Relaxed structures from a DFT study of the reaction C2H7ClNSi* + H* → C2H8ClNSi at a full inhibitor layer of dichlorodimethylsilane (bound by SiMe2Cl2 + H* → SiC2H6Cl* + HCl; 2.6 per nm²) on amorphous Si3N4 with 4.3 NH2 and 4.3 NH per nm²

They can include metastable forms and reference structures, such as a clean host or a free molecule. Learned potentials proposed many of the starting structures, and made any amorphous part.

A slab (6 C, 3 Cl, 43 H, 46 N and 34 Si atoms), relaxed in r2SCAN+rVV10 with the first 39 atoms held:
132
Lattice="10.7284 0 0 0.5929 10.8538 0 0 0 27.5" pbc="T T F"
H 2.188 4.547 6
H 5.754 2.33 6.18
H 10.494 4.261 6.169
H 3.997 7.335 6.398
H 6.981 8.052 6.417
H 3.483 2.948 6.589
H 6.258 10.457 6.727
H 5.228 4.859 6.786
Si 1.007 4.577 6.898
H 1.956 8.568 7.009
H 10.335 1.802 7.178
N 3.734 6.919 7.282
Si 5.192 1.868 7.478
N 3.711 2.662 7.536
N 8.811 6.255 7.483
H 2.967 10.382 7.474
N 5.474 0.144 7.553
H 8.732 0.884 7.605
H 11.187 8.916 7.608
N 0.959 6.191 7.706
Si 7.428 7.49 7.714
N 8.138 0.096 7.828
Si 4.791 5.75 7.882
Si 2.231 7.385 7.867
N 10.335 8.554 8.019
N 1.193 3.546 8.275
Si 10.277 6.88 8.401
N 3.258 10.443 8.433
Si 10.619 2.415 8.501
N 6.178 6.616 8.522
Si 6.697 0.455 8.707
N 6.376 2.136 8.839
Si 2.889 3.427 8.774
Si 9.291 9.658 8.783
Si 8.696 4.95 8.914
N 7.897 8.588 8.904
N 9.094 3.269 8.985
N 3.942 4.813 9.137
N 2.371 7.853 9.543
Si 2.265 0.796 9.613
N 0.547 1.151 9.564
Si 3.483 9.257 9.631
Si 7.49 3.033 9.848
N 9.788 5.97 9.792
N 7.274 4.748 9.893
N 3.087 2.261 9.993
N 4.981 8.623 9.988
Si 6.631 8.925 10.03
Si 6.423 6.206 10.225
N 7.097 10.535 10.343
N 9.641 10.553 10.292
Si 3.928 5.081 10.825
N 3.42 10.557 10.803
Si 10.522 0.278 10.884
Si 1.986 7.055 11.088
N 5.011 6.274 11.243
N 6.984 7.627 11.153
N 2.306 5.336 11.267
N 7.76 2.484 11.481
Si 10.029 5.746 11.454
Si 8.429 10.331 11.486
Si 3.646 2.441 11.623
N 4.641 3.782 11.631
Si 4.74 7.942 11.62
N 0.977 9.677 11.552
N 0.402 7.041 11.738
N 10.523 4.117 11.826
N 3.048 8.006 12.11
N 4.732 1.25 12.215
N 10.448 1.346 12.275
Si 9.419 2.788 12.288
N 9.011 8.861 12.286
Si 4.355 10.702 12.26
Si 1.464 4.265 12.394
Si 10.664 8.567 12.356
Si 6.43 1.748 12.55
N 8.707 6.037 12.517
N 2.209 2.69 12.566
H 4.989 4.034 12.551
Si 7.948 7.546 12.568
N 5.189 9.267 12.657
Si 2.149 9.371 12.789
N 7.267 0.284 12.874
Si 1.241 1.413 13.227
H 6.05 9.338 13.177
H 8.617 5.372 13.281
N 2.903 10.84 13.299
H 7.754 0.124 13.747
N 0.89 8.745 13.836
N 9.017 3.252 13.899
N 1.609 5 13.939
N 6.223 2.734 13.951
H 6.883 3.506 14.022
H 1.384 5.983 14.02
H 4.646 5.864 14.082
N 7.279 7.873 14.131
H 9.841 3.571 14.397
H 8.543 2.596 14.508
H 4.144 7.499 14.49
H 7.849 8.618 14.529
H 1.281 4.478 14.74
N 0.788 1.888 14.82
C 4.675 6.622 14.867
H 3.923 0.449 14.954
H 6.158 10.642 15.062
H 10.722 1.415 15.234
Si 6.381 7.106 15.382
C 4.878 0.527 15.476
H 1.55 1.898 15.487
Si 5.583 2.236 15.476
H 3.613 3.708 15.454
H 9.881 6.732 15.485
Si 0.566 8.766 15.492
H 4.115 6.223 15.715
Cl 9.711 10.151 15.823
Cl 7.385 5.36 15.937
C 10.633 7.164 16.15
H 2.39 10.32 16.065
C 4.346 3.406 16.21
H 0.717 6.44 16.253
H 2.829 8.649 16.421
H 4.709 0.269 16.525
C 2.017 9.379 16.471
H 4.822 4.3 16.606
Cl 7.189 2.091 16.821
H 5.648 8.982 16.795
C 6.371 8.171 16.897
H 3.824 2.91 17.033
H 10.174 7.293 17.132
H 7.35 8.611 17.096
H 1.754 9.523 17.521
H 6.087 7.57 17.763

A slab (4 C, 2 Cl, 35 H, 45 N and 33 Si atoms), relaxed in r2SCAN+rVV10 with the first 39 atoms held:
119
Lattice="10.7284 0 0 0.5929 10.8538 0 0 0 27.5" pbc="T T F"
H 2.188 4.547 6
H 5.754 2.33 6.18
H 10.494 4.261 6.169
H 3.997 7.335 6.398
H 6.981 8.052 6.417
H 3.483 2.948 6.589
H 6.258 10.457 6.727
H 5.228 4.859 6.786
Si 1.007 4.577 6.898
H 1.956 8.568 7.009
H 10.335 1.802 7.178
N 3.734 6.919 7.282
Si 5.192 1.868 7.478
N 3.711 2.662 7.536
N 8.811 6.255 7.483
H 2.967 10.382 7.474
N 5.474 0.144 7.553
H 8.732 0.884 7.605
H 11.187 8.916 7.608
N 0.959 6.191 7.706
Si 7.428 7.49 7.714
N 8.138 0.096 7.828
Si 4.791 5.75 7.882
Si 2.231 7.385 7.867
N 10.335 8.554 8.019
N 1.193 3.546 8.275
Si 10.277 6.88 8.401
N 3.258 10.443 8.433
Si 10.619 2.415 8.501
N 6.178 6.616 8.522
Si 6.697 0.455 8.707
N 6.376 2.136 8.839
Si 2.889 3.427 8.774
Si 9.291 9.658 8.783
Si 8.696 4.95 8.914
N 7.897 8.588 8.904
N 9.094 3.269 8.985
N 3.942 4.813 9.137
N 2.371 7.853 9.543
Si 2.261 0.798 9.624
N 0.536 1.144 9.577
Si 3.467 9.262 9.637
N 9.783 5.978 9.796
Si 7.497 3.023 9.853
N 7.263 4.734 9.878
N 3.08 2.267 10.005
N 4.961 8.62 10.003
Si 6.6 8.935 9.982
Si 6.395 6.172 10.198
N 7.085 10.528 10.336
N 9.644 10.516 10.312
Si 3.928 5.078 10.833
N 3.415 10.558 10.815
Si 10.521 0.275 10.916
Si 1.984 7.05 11.095
N 6.999 7.607 11.052
N 5.011 6.282 11.244
N 2.308 5.333 11.256
N 7.775 2.459 11.474
Si 10.026 5.708 11.477
Si 8.41 10.338 11.482
Si 3.648 2.44 11.642
N 4.644 3.782 11.642
Si 4.71 7.941 11.643
N 0.972 9.673 11.597
N 10.562 4.077 11.727
N 0.401 7.037 11.746
Si 8.198 7.397 12.143
N 3.042 8.005 12.14
N 4.729 1.242 12.233
N 10.451 1.339 12.312
Si 9.441 2.797 12.294
N 8.984 8.853 12.342
Si 4.353 10.687 12.286
Si 1.444 4.25 12.385
Si 10.675 8.551 12.403
H 5.034 4.041 12.545
Si 6.432 1.74 12.571
N 2.218 2.692 12.598
N 8.735 5.946 12.554
N 5.228 9.24 12.69
Si 2.141 9.363 12.843
N 7.24 0.251 12.872
H 6.186 9.461 12.94
Si 1.257 1.411 13.271
N 2.917 10.819 13.329
H 7.722 0.089 13.748
N 9.024 3.246 13.911
H 8.957 4.266 13.921
N 1.395 4.959 13.945
N 0.872 8.737 13.879
N 6.314 2.705 13.971
H 1.223 5.955 13.984
H 7.275 3.083 14.124
H 9.777 2.983 14.547
H 2.164 4.716 14.555
N 0.775 1.835 14.855
H 4.12 0.424 15.1
H 9.481 6.973 15.323
H 0.183 1.184 15.356
H 1.503 2.196 15.459
Si 5.622 2.369 15.501
Si 11.184 8.739 15.523
H 6.352 10.761 15.536
C 4.978 0.646 15.738
Cl 3.952 3.613 15.838
Cl 9.761 10.294 15.844
C 10.277 7.207 16.034
H 10.948 6.345 16.059
H 2.376 10.096 16.238
H 2.68 8.374 16.478
C 1.924 9.158 16.569
H 7.739 2.212 16.73
H 7.172 3.883 16.673
H 4.658 0.52 16.775
C 6.853 2.847 16.803
H 9.831 7.329 17.023
H 1.653 9.252 17.622
H 6.432 2.742 17.804

A molecule (2 C, 1 Cl, 8 H, 1 N and 1 Si atoms), relaxed in r2SCAN+rVV10:
13
pbc="F F F"
H 2.088 1.098 -0.705
N 1.194 0.776 -1.041
H 1.239 0.621 -2.037
Si 0.255 -0.269 -0.069
C 0.209 0.404 1.656
H -0.334 -0.268 2.322
H 1.218 0.518 2.056
H -0.278 1.381 1.676
C -1.407 -0.483 -0.859
H -1.308 -0.87 -1.875
H -1.936 0.471 -0.908
H -2.017 -1.191 -0.296
Cl 1.078 -2.189 0.08
